Relaxed structures from a DFT study of a Si dangling bond (backed by three N) near the interface of Si3N4 on the polar faces of GaN

They can include metastable forms and reference structures, such as a clean host or a free molecule. Learned potentials proposed many of the starting structures, and made any amorphous part.

A periodic cell (Ga150H41N292Si100, charge -1), relaxed in HSE06:
583
Lattice="11.0371 11.4701 0 -11.9201 11.4701 0 -0.2932 -0.2245 23.9293" pbc="T T T"
H -4.25 10.307 0.03
H 7.244 10.285 0.022
N -1.757 12.699 0.446
N 9.719 12.7 0.443
N 0.026 6.631 0.54
N -0.408 18.098 0.542
N -2.295 4.406 0.685
N -2.736 15.875 0.679
N 0.757 3.565 0.839
N 2.16 8.86 0.841
N -0.944 9.637 0.795
N -7.177 11.087 0.781
N 4.303 11.09 0.773
N -4.926 13.423 0.827
N 6.553 13.435 0.821
N -8.086 14.179 0.839
N 3.399 14.185 0.836
N 0.324 15.038 0.835
N -5.813 16.451 0.781
N 5.691 16.45 0.763
N 1.724 20.325 0.842
N -1.383 21.101 0.791
N 3.043 5.778 0.915
N -3.175 7.356 0.931
N -6.215 8.078 0.905
N 5.258 8.081 0.912
N -10.237 11.897 0.872
N 1.243 11.904 0.865
N 2.616 17.246 0.891
N -3.617 18.819 0.931
N -4.064 10.399 1.016
N 7.417 10.397 1.009
Ga -3.188 13.979 1.241
Ga -2.253 10.976 1.319
Ga 9.229 10.966 1.315
Ga 8.3 13.968 1.251
Ga -1.793 19.302 1.344
Ga 0.403 1.68 1.36
Ga -0.525 4.876 1.416
Ga 4.758 6.254 1.412
Ga 1.775 7.033 1.375
Ga -1.346 7.841 1.352
Ga 0.837 10.184 1.396
Ga 6.089 11.735 1.446
Ga -0.041 13.154 1.359
Ga 5.249 14.642 1.409
Ga -6.221 14.664 1.37
Ga -0.979 16.342 1.408
Ga -4.106 17.017 1.436
Ga 4.312 17.731 1.419
Ga 1.336 18.497 1.369
Ga 0.395 21.647 1.397
Ga 2.585 4.078 1.469
Ga -3.632 5.561 1.458
Ga -7.564 9.339 1.497
Ga 3.917 9.335 1.487
Ga -5.394 11.74 1.458
Ga -8.544 12.376 1.451
Ga 2.936 12.371 1.451
Ga 2.138 15.551 1.466
Ga -4.48 8.614 1.565
Ga 6.993 8.603 1.557
N 0.35 1.741 3.341
N -0.514 4.833 3.34
N -1.376 7.846 3.316
N -2.262 10.937 3.302
N 9.217 10.937 3.299
N -0.089 13.213 3.34
N -3.123 13.975 3.271
N 8.355 13.975 3.272
N -0.954 16.301 3.335
N -1.817 19.314 3.312
N 2.565 3.995 3.416
N -3.605 5.548 3.38
N 4.808 6.317 3.4
N 1.683 7.094 3.363
N -7.571 9.361 3.418
N 3.906 9.366 3.413
N 0.811 10.124 3.37
N -5.39 11.659 3.412
N 6.09 11.664 3.402
N -8.448 12.414 3.408
N 3.034 12.418 3.405
N -6.271 14.724 3.367
N 5.211 14.731 3.372
N 2.127 15.469 3.411
N -4.046 17.017 3.376
N 4.374 17.786 3.391
N 1.248 18.558 3.357
N 0.369 21.589 3.371
N -4.477 8.61 3.47
N 7 8.611 3.466
Ga -4.913 13.469 3.946
Ga 0.801 3.508 3.999
Ga -2.268 4.267 3.981
Ga 3.022 5.805 3.974
Ga -0.056 6.601 4.02
Ga -3.129 7.333 4.019
Ga 2.121 8.863 4.024
Ga -0.952 9.647 3.978
Ga -4.025 10.427 4.011
Ga 7.453 10.422 4.004
Ga -10.24 11.92 3.982
Ga 1.239 11.923 3.982
Ga -1.833 12.71 3.99
Ga 9.648 12.704 3.991
Ga 6.57 13.464 3.953
Ga -8.016 14.202 4.024
Ga 3.458 14.203 4.028
Ga 0.357 14.981 3.995
Ga -2.715 15.739 3.974
Ga -5.822 16.494 4.006
Ga 5.66 16.499 4.022
Ga 2.581 17.275 3.979
Ga -0.498 18.069 4.013
Ga -3.574 18.797 4.01
Ga 1.678 20.329 4.024
Ga -1.395 21.112 3.975
Ga -6.251 8.083 4.061
Ga 5.225 8.08 4.055
Ga -7.138 11.157 4.059
Ga 4.342 11.155 4.054
N -2.266 4.273 5.935
N 3.017 5.803 5.949
N -0.953 9.645 5.94
N -4.913 13.454 5.929
N 6.565 13.456 5.93
N -2.706 15.743 5.932
N 2.58 17.273 5.948
N -1.395 21.115 5.938
N -1.388 1.221 5.958
N 0.805 3.509 5.957
N -0.07 6.581 5.968
N -3.137 7.342 5.962
N -6.253 8.093 5.996
N 5.225 8.096 5.994
N -9.35 8.872 5.974
N 2.128 8.874 5.974
N -4.025 10.411 5.964
N 7.453 10.412 5.96
N -7.138 11.156 6.004
N 4.342 11.158 6
N -10.235 11.925 5.96
N 1.245 11.927 5.96
N -1.828 12.691 5.958
N -8.021 14.209 5.981
N 3.46 14.211 5.98
N 0.366 14.98 5.954
N -5.807 16.5 5.96
N 5.673 16.501 5.965
N -0.509 18.05 5.963
N -3.579 18.812 5.957
Ga 0.378 1.729 6.62
Ga -2.718 2.491 6.584
Ga 2.576 4.022 6.596
Ga -0.501 4.787 6.592
Ga -3.595 5.551 6.566
Ga 4.782 6.296 6.592
Ga 1.711 7.083 6.592
Ga -1.378 7.876 6.604
Ga -4.476 8.623 6.579
Ga 7.002 8.622 6.573
Ga -7.586 9.369 6.614
Ga 3.894 9.369 6.612
Ga -10.673 10.149 6.617
Ga 0.807 10.15 6.618
Ga -2.264 10.911 6.611
Ga 9.213 10.909 6.609
Ga -5.362 11.679 6.597
Ga 6.117 11.677 6.596
Ga -8.476 12.434 6.62
Ga 3.003 12.433 6.62
Ga -0.064 13.201 6.62
Ga -3.16 13.962 6.581
Ga -6.248 14.712 6.585
Ga 5.231 14.711 6.591
Ga 2.133 15.492 6.597
Ga -0.944 16.257 6.588
Ga -4.04 17.02 6.558
Ga 4.34 17.768 6.6
Ga 1.268 18.552 6.592
Ga -1.821 19.344 6.598
N -2.721 2.496 8.539
N -0.489 4.79 8.546
N -3.6 5.564 8.504
N -6.691 6.287 8.548
N 4.787 6.287 8.544
N 1.715 7.087 8.537
N -4.483 8.626 8.525
N 6.996 8.626 8.521
N -3.163 13.966 8.537
N -6.254 14.705 8.541
N 5.225 14.706 8.544
N -0.929 16.259 8.542
N -4.042 17.034 8.499
N 1.274 18.556 8.536
N 0.387 1.727 8.595
N 2.576 4.018 8.557
N -1.372 7.903 8.555
N -7.587 9.354 8.554
N 3.891 9.356 8.553
N -10.665 10.145 8.59
N 0.814 10.147 8.591
N -2.266 10.907 8.574
N 9.213 10.907 8.572
N -5.373 11.663 8.562
N 6.106 11.664 8.561
N -8.476 12.434 8.578
N 3.004 12.435 8.577
N -0.054 13.197 8.595
N 2.135 15.488 8.557
N -1.813 19.372 8.551
Ga -2.274 4.299 9.13
Ga -0.055 6.6 9.14
Ga -3.146 7.353 9.124
Ga -6.246 8.08 9.143
Ga 5.233 8.079 9.138
Ga -2.717 15.769 9.125
Ga -0.497 18.069 9.137
Ga -3.588 18.822 9.119
Ga -1.394 1.226 9.192
Ga 0.833 3.513 9.238
Ga -5.352 5.015 9.158
Ga 3.013 5.799 9.197
Ga -9.347 8.857 9.22
Ga 2.132 8.858 9.22
Ga -4.037 10.397 9.19
Ga 7.441 10.395 9.188
Ga -7.16 11.14 9.177
Ga 4.319 11.139 9.176
Ga -1.835 12.698 9.192
Ga -4.929 13.448 9.186
Ga 6.551 13.448 9.187
Ga -8.024 14.219 9.213
Ga 3.455 14.219 9.214
Ga 0.391 14.984 9.238
Ga -5.794 16.485 9.153
Ga 2.571 17.269 9.199
Ga -0.934 9.678 9.285
Ga -10.215 11.91 9.278
Ga 1.264 11.911 9.279
Ga -1.376 21.146 9.282
N -3.135 7.374 11.039
N -3.576 18.844 11.035
N -1.416 1.241 11.133
N -2.279 4.338 11.055
N -5.336 4.981 11.111
N 3.006 5.802 11.144
N -0.06 6.633 11.061
N -6.232 8.043 11.08
N 5.246 8.043 11.076
N -7.198 11.088 11.114
N 4.281 11.088 11.113
N -1.857 12.711 11.133
N -2.721 15.808 11.051
N -5.778 16.451 11.107
N 2.565 17.272 11.146
N -0.501 18.102 11.058
N 0.83 3.527 11.236
N -9.333 8.83 11.178
N 2.145 8.831 11.179
N -4.05 10.392 11.162
N 7.429 10.392 11.16
N -4.927 13.43 11.155
N 6.552 13.431 11.156
N -8.024 14.225 11.169
N 3.455 14.225 11.17
N 0.389 14.997 11.235
N -0.926 9.739 11.32
N -10.205 11.893 11.257
N 1.275 11.894 11.258
N -1.368 21.209 11.317
Ga -2.704 2.562 11.698
Ga -0.517 4.865 11.654
Ga -3.606 5.62 11.719
Ga -6.68 6.248 11.709
Ga 4.799 6.247 11.706
Ga -1.388 7.894 11.736
Ga -4.48 8.583 11.708
Ga 6.998 8.582 11.704
Ga -7.548 9.278 11.749
Ga 3.931 9.276 11.748
Ga -5.444 11.627 11.72
Ga 6.035 11.626 11.717
Ga -3.146 14.033 11.696
Ga -0.959 16.335 11.651
Ga -4.048 17.089 11.715
Ga -1.83 19.363 11.732
Ga 0.354 1.71 11.843
Ga 1.675 7.05 11.818
Ga -0.088 13.18 11.843
Ga -6.255 14.684 11.774
Ga 5.225 14.684 11.775
Ga 1.232 18.52 11.817
Ga 2.607 4.051 11.922
Ga -2.351 11 11.866
Ga 9.128 10.999 11.862
Ga -8.433 12.429 11.859
Ga 3.048 12.429 11.859
Ga 2.164 15.521 11.922
Ga -10.55 10.102 12.006
Ga 0.929 10.102 12.008
H 0.214 1.52 13.387
H -8.195 12.575 13.44
H 3.295 12.579 13.442
H -0.225 12.988 13.387
N -2.529 2.949 13.55
N -2.969 14.417 13.547
N -0.679 5.195 13.588
N -3.392 5.768 13.635
N -6.46 6.091 13.605
N 5.019 6.091 13.601
N -1.486 7.81 13.633
N -4.495 8.27 13.597
N 6.983 8.269 13.593
N -5.81 11.484 13.555
N 5.67 11.485 13.552
N -1.121 16.664 13.585
N -3.833 17.237 13.63
N -1.926 19.279 13.628
N 1.397 7.129 13.741
N -7.421 8.671 13.742
N 4.058 8.671 13.741
N 0.956 18.597 13.739
N 2.949 4.278 13.799
N 2.51 15.744 13.8
N -2.891 11.466 13.939
N 8.588 11.469 13.938
N -6.343 14.596 13.872
N 5.137 14.596 13.873
H -0.013 4.532 14.01
N -9.913 9.809 13.958
N 1.568 9.81 13.961
H -0.455 16.001 14.008
Si -2.319 4.569 14.08
H -7.215 9.604 14.128
H 4.265 9.603 14.127
H -5.373 14.852 14.088
H 6.106 14.851 14.09
Si -2.761 16.038 14.078
Si -3.079 7.409 14.156
Si -5.984 7.601 14.197
Si 5.495 7.599 14.196
Si -3.52 18.878 14.151
Si -0.22 6.832 14.267
Si -0.662 18.301 14.265
Si -7.368 16.113 14.36
Si 4.112 16.11 14.362
H 0.463 2.654 14.466
Si 2.384 8.333 14.485
H -2.153 10.972 14.488
H 9.326 10.974 14.487
H 0.019 14.123 14.464
Si 1.94 19.802 14.483
Si -4.515 11.181 14.627
Si 6.964 11.182 14.622
Si -6.303 12.808 14.595
Si 5.172 12.807 14.589
Si -3.072 13.185 14.713
Si 8.405 13.185 14.714
N 0.562 3.398 15.158
N 0.119 14.868 15.154
Si 2.183 3.912 15.274
Si -10.577 10.593 15.254
Si 0.903 10.593 15.258
N -4.65 12.845 15.287
N 6.826 12.845 15.288
Si 1.739 15.38 15.273
N -10.39 12.27 15.505
N 1.089 12.27 15.511
N -2.265 4.32 15.746
N -0.798 10.644 15.68
N -2.707 15.789 15.742
N -1.242 22.117 15.675
N -8.546 14.212 15.841
N 2.93 14.211 15.847
N -1.366 1.835 15.905
N -5.784 7.647 15.906
N 5.694 7.646 15.905
N -3.012 7.85 15.863
N -4.885 10.176 15.932
N 6.591 10.173 15.922
N -7.255 11.937 15.903
N 4.224 11.938 15.904
N -1.806 13.303 15.902
N -3.451 19.322 15.854
N -0.391 6.78 16.015
N -0.832 18.251 16.012
N -7.22 16.306 16.087
N 4.261 16.299 16.091
Si -0.855 3.458 16.174
N -8.674 8.035 16.17
N 2.81 8.037 16.172
Si -1.299 14.927 16.172
Si -0.088 0.802 16.28
Si -0.532 12.271 16.284
Si 2.587 12.648 16.281
Si -8.891 12.65 16.276
H -2.427 5.106 16.36
N 1.952 5.255 16.404
Si -4.442 8.589 16.443
Si 7.039 8.586 16.437
H -2.875 16.57 16.361
N 1.509 16.723 16.403
Si -1.671 7.577 16.903
Si -7.101 7.929 16.9
Si 4.382 7.92 16.909
N -10.19 10.019 16.892
N 1.293 10.021 16.895
Si -6.203 10.872 16.929
Si 5.277 10.863 16.919
Si -2.116 19.046 16.899
Si -7.38 14.814 16.98
Si 4.092 14.809 16.986
H -5.487 13.532 17.084
H 5.973 13.52 17.068
Si 3.446 5.394 17.213
Si 0.497 5.749 17.157
Si 3.003 16.863 17.206
Si 0.051 17.217 17.156
Si -0.358 10.195 17.301
Si -0.804 21.664 17.296
N -7.236 9.577 17.515
N 4.249 9.576 17.517
N -0.404 4.21 17.614
Si -8.966 9.161 17.6
Si 2.517 9.159 17.599
N -0.845 15.679 17.611
N -6.231 13.83 17.715
N 5.247 13.824 17.719
H -4.656 6.046 17.847
H -5.104 17.525 17.838
N -1.175 8.911 17.936
N -9.333 12.822 17.917
N 2.153 12.827 17.925
N -1.618 20.381 17.933
N -0.138 0.311 17.999
N -0.577 11.782 18.004
N -2.068 6.426 18.097
N 4.066 6.696 18.112
N 7.087 8.774 18.146
N -2.517 17.896 18.088
N 3.625 18.167 18.101
N 3.5 3.998 18.196
N -4.399 8.772 18.156
N -5.103 11.595 18.188
N 6.406 11.591 18.17
N 3.058 15.472 18.204
H -9.884 12.085 18.327
H 1.609 12.085 18.338
N 0.61 6.748 18.585
N 0.164 18.217 18.585
H 8.311 13.615 18.671
Si -3.539 5.991 18.805
H -3.23 13.622 18.834
Si -3.991 17.45 18.799
Si -4.124 10.372 18.884
Si 7.372 10.362 18.874
Si -9.204 14.183 18.943
Si 2.238 14.196 18.943
Si -1.861 15.36 19.045
N -1.816 2.208 19.115
Si -1.406 3.891 19.055
N -2.258 13.677 19.116
Si 5.46 12.745 19.153
Si -6.071 12.77 19.174
N -9.364 8.844 19.333
N 2.116 8.844 19.331
N -3.559 15.886 19.323
Si -1.105 0.682 19.418
N -3.111 4.427 19.35
Si -0.896 6.507 19.383
Si -1.551 12.152 19.42
Si -1.351 17.981 19.375
N -2.502 10.674 19.49
N 8.984 10.674 19.49
Si -1.372 9.295 19.636
Si -1.81 20.764 19.636
Si -4.972 8.125 19.72
Si 6.512 8.125 19.715
Si 4.304 6.262 19.848
Si 3.837 17.745 19.823
Si 1.616 7.261 19.934
N 4.543 11.399 19.949
Si 1.163 18.733 19.937
N 1.372 3.027 19.996
N -6.946 11.358 19.965
N -7.987 13.706 20.041
N 0.869 14.497 19.971
N -0.52 4.967 20.076
N 3.389 13.754 20.114
N -0.983 16.445 20.071
N -6.48 16.352 20.154
N 4.99 16.37 20.177
N -4.41 18.336 20.238
N 2.573 5.859 20.27
N -3.976 6.859 20.251
N -1.578 7.77 20.318
N -6.578 7.918 20.272
N 4.904 7.934 20.256
N -4.831 9.747 20.325
N 6.649 9.756 20.312
N 2.127 17.329 20.267
N -2.017 19.242 20.316
Si -4.363 4.044 20.441
N -5.487 13.932 20.383
N 5.965 13.948 20.363
N -9.771 11.79 20.505
N 1.704 11.787 20.501
Si -4.775 15.499 20.47
Si 1.164 4.657 20.623
N -0.022 9.887 20.579
Si -9.753 10.06 20.579
Si 1.724 10.06 20.571
Si 0.685 16.125 20.614
N -0.462 21.362 20.578
Si -6.696 9.728 20.811
Si 4.793 9.731 20.798
Si -8.134 12.182 20.804
Si 3.338 12.193 20.799
Si -6.993 14.825 20.794
Si 4.461 14.829 20.757
N -0.482 0.938 21.131
Si 1.141 1.595 21.064
H -0.378 10.702 21.094
N -0.921 12.394 21.139
Si 0.694 13.067 21.055
H -0.821 22.172 21.097
Si -2.781 7.37 21.471
N 0.699 7.356 21.544
H 0.153 8.214 21.493
Si -3.226 18.838 21.472
N 0.261 18.83 21.547
H -0.29 19.685 21.494
N -8.342 9.871 21.683
N 3.147 9.889 21.662
Si -4.213 10.088 21.923
Si 7.272 10.094 21.909
N 7.934 11.754 22.143
N -4.113 4.3 22.177
N -3.542 11.742 22.152
N -4.533 15.78 22.155
N 0.782 4.823 22.328
N -3.273 8.737 22.327
N 8.223 8.757 22.311
N 0.338 16.297 22.322
N -1.928 6.02 22.358
N -5.946 10.136 22.41
N 5.54 10.155 22.393
H -4.351 12.305 22.435
N -7.454 15.118 22.402
N 4.08 15.098 22.414
N -2.363 17.504 22.363
Si -1.668 1.257 22.502
N -1.358 3.03 22.525
H 7.129 12.298 22.468
N -7.852 12.403 22.477
N 3.638 12.405 22.473
Si -2.106 12.727 22.507
N 1.241 13.769 22.538
N -1.781 14.494 22.528
N 1.662 2.28 22.555
H -5.988 6.113 22.565
Si -0.161 6.228 22.642
Si -0.609 17.702 22.642
Si -2.506 4.392 22.839
Si -2.968 15.863 22.82
Si 5.346 16.186 22.941
Si -6.271 16.516 22.883
Si 0.381 3.345 23.045
Si -7.427 10.825 22.96
Si 4.062 10.825 22.952
Si -8.485 13.89 23.043
Si 2.987 13.871 23.044
Si -0.062 14.819 23.041
H -1.307 9.396 23.705
H -1.75 20.86 23.701
H 5.018 7.821 23.82
H -6.468 7.91 23.817
H 1.922 8.631 23.751
H 1.488 20.104 23.751
H -3.518 7.294 23.851
H -3.98 18.731 23.85
